Relaxed crystal structures

CsPb2Nb3O10 (P4/mmm), relaxed in HSE06:
{"group": "P4/mmm", "cell": {"a": 3.947, "c": 15.497}, "sites": [["Cs", "1a", 0, 0, 0], ["Pb", "2g", 0, 0, 0.3557], ["Nb", "1d", 0.5, 0.5, 0.5], ["Nb", "2h", 0.5, 0.5, 0.2186], ["O", "2e", 0, 0.5, 0.5], ["O", "2h", 0.5, 0.5, 0.1059], ["O", "2h", 0.5, 0.5, 0.3733], ["O", "4i", 0, 0.5, 0.2425]]}

CsNbWO6 (Imma), relaxed in HSE06:
{"group": "Imma", "cell": {"a": 7.293, "b": 7.36, "c": 10.387}, "sites": [["Cs", "4e", 0, 0.25, 0.6276], ["Nb", "4a", 0, 0, 0], ["W", "4c", 0.25, 0.25, 0.25], ["O", "4e", 0, 0.25, 0.9381], ["O", "4e", 0, 0.25, 0.3073], ["O", "16j", 0.1889, 0.4308, 0.1278]]}

CsNbMoO6 (Imma), relaxed in HSE06:
{"group": "Imma", "cell": {"a": 7.273, "b": 7.354, "c": 10.365}, "sites": [["Cs", "4e", 0, 0.25, 0.6268], ["Nb", "4a", 0, 0, 0], ["Mo", "4c", 0.25, 0.25, 0.25], ["O", "4e", 0, 0.25, 0.9374], ["O", "4e", 0, 0.25, 0.3062], ["O", "16j", 0.1887, 0.4298, 0.1281]]}

CsNbMoO6 (Ima2), relaxed in HSE06:
{"group": "Ima2", "cell": {"a": 7.276, "b": 10.284, "c": 7.675}, "sites": [["Cs", "4b", 0.25, 0.6353, 0], ["Nb", "4a", 0, 0, -0.023], ["Mo", "4b", 0.25, 0.2498, 0.2474], ["O", "4b", 0.25, 0.9396, -0.0627], ["O", "4b", 0.25, 0.3209, 0.951], ["O", "8c", 0.4302, 0.128, 0.1346], ["O", "8c", 0.432, 0.1349, 0.7695]]}

Cs2TiW3O12 (R-3m), relaxed in HSE06:
{"group": "R-3m", "cell": {"a": 7.268, "c": 17.653}, "sites": [["Cs", "6c", 0, 0, 0.371], ["Ti", "3a", 0, 0, 0], ["W", "9d", 0.5, 0, 0.5], ["O", "18h", 0.876, 0.124, 0.0656], ["O", "18h", 0.1229, 0.8771, 0.1879]]}

Cs2Ti6O13 (C2/m), relaxed in HSE06:
{"group": "C2/m", "cell": {"a": 16.479, "b": 3.823, "c": 9.108, "beta": 102.1}, "sites": [["Cs", "4i", 0.4579, 0, 0.2679], ["Ti", "4i", 0.114, 0, 0.0928], ["Ti", "4i", 0.1789, 0, 0.4367], ["Ti", "4i", 0.236, 0, 0.7861], ["O", "2a", 0, 0, 0], ["O", "4i", 0.2369, 0, 0.2346], ["O", "4i", 0.0887, 0, 0.2847], ["O", "4i", 0.296, 0, 0.5716], ["O", "4i", 0.1458, 0, 0.6118], ["O", "4i", 0.3585, 0, 0.8962], ["O", "4i", 0.1722, 0, 0.9155]]}

Cs2BiNb5O15 (P4bm), relaxed in HSE06:
{"group": "P4bm", "cell": {"a": 12.622, "c": 4.168}, "sites": [["Cs", "4c", 0.1731, 0.6731, 0.49], ["Bi", "2a", 0, 0, 0.6217], ["Nb", "2b", 0, 0.5, 0.0277], ["Nb", "8d", 0.0743, 0.2165, 0.016], ["O", "8d", 0.3447, -0.0004, 0.9626], ["O", "8d", 0.1329, 0.0659, 0.926], ["O", "4c", 0.2907, 0.7907, 0.9709], ["O", "2b", 0, 0.5, 0.4515], ["O", "8d", 0.0714, 0.2026, 0.4435]]}

CsNbW2O9 (Cmm2), relaxed in HSE06:
{"group": "Cmm2", "cell": {"a": 7.352, "b": 12.816, "c": 3.999}, "sites": [["Cs", "2a", 0, 0, 0.5], ["Nb", "2b", 0, 0.5, -0.0025], ["W", "4c", 0.25, 0.25, 0.0157], ["O", "2b", 0, 0.5, 0.4406], ["O", "4c", 0.25, 0.25, 0.45], ["O", "4e", 0, 0.2136, -0.046], ["O", "8f", 0.3113, 0.1098, -0.0568]]}

Cs2TiW3O12 (Cm), relaxed in HSE06:
{"group": "Cm", "cell": {"a": 12.905, "b": 7.268, "c": 7.2, "beta": 126.26}, "sites": [["Cs", "2a", 0.373, 0, 0.113], ["Cs", "2a", 0.6227, 0, 0.8848], ["Ti", "2a", 0.023, 0, 0.0011], ["W", "2a", -0.0137, 0, 0.4782], ["W", "4b", 0.2515, 0.2461, 0.512], ["O", "2a", 0.9616, 0, 0.2011], ["O", "2a", 0.073, 0, 0.8009], ["O", "4b", 0.1431, 0.1863, 0.1972], ["O", "4b", 0.889, 0.1851, 0.8029], ["O", "2a", 0.3191, 0, 0.5702], ["O", "2a", 0.7023, 0, 0.4376], ["O", "4b", 0.1389, 0.1905, 0.5711], ["O", "4b", 0.8819, 0.1866, 0.4259]]}
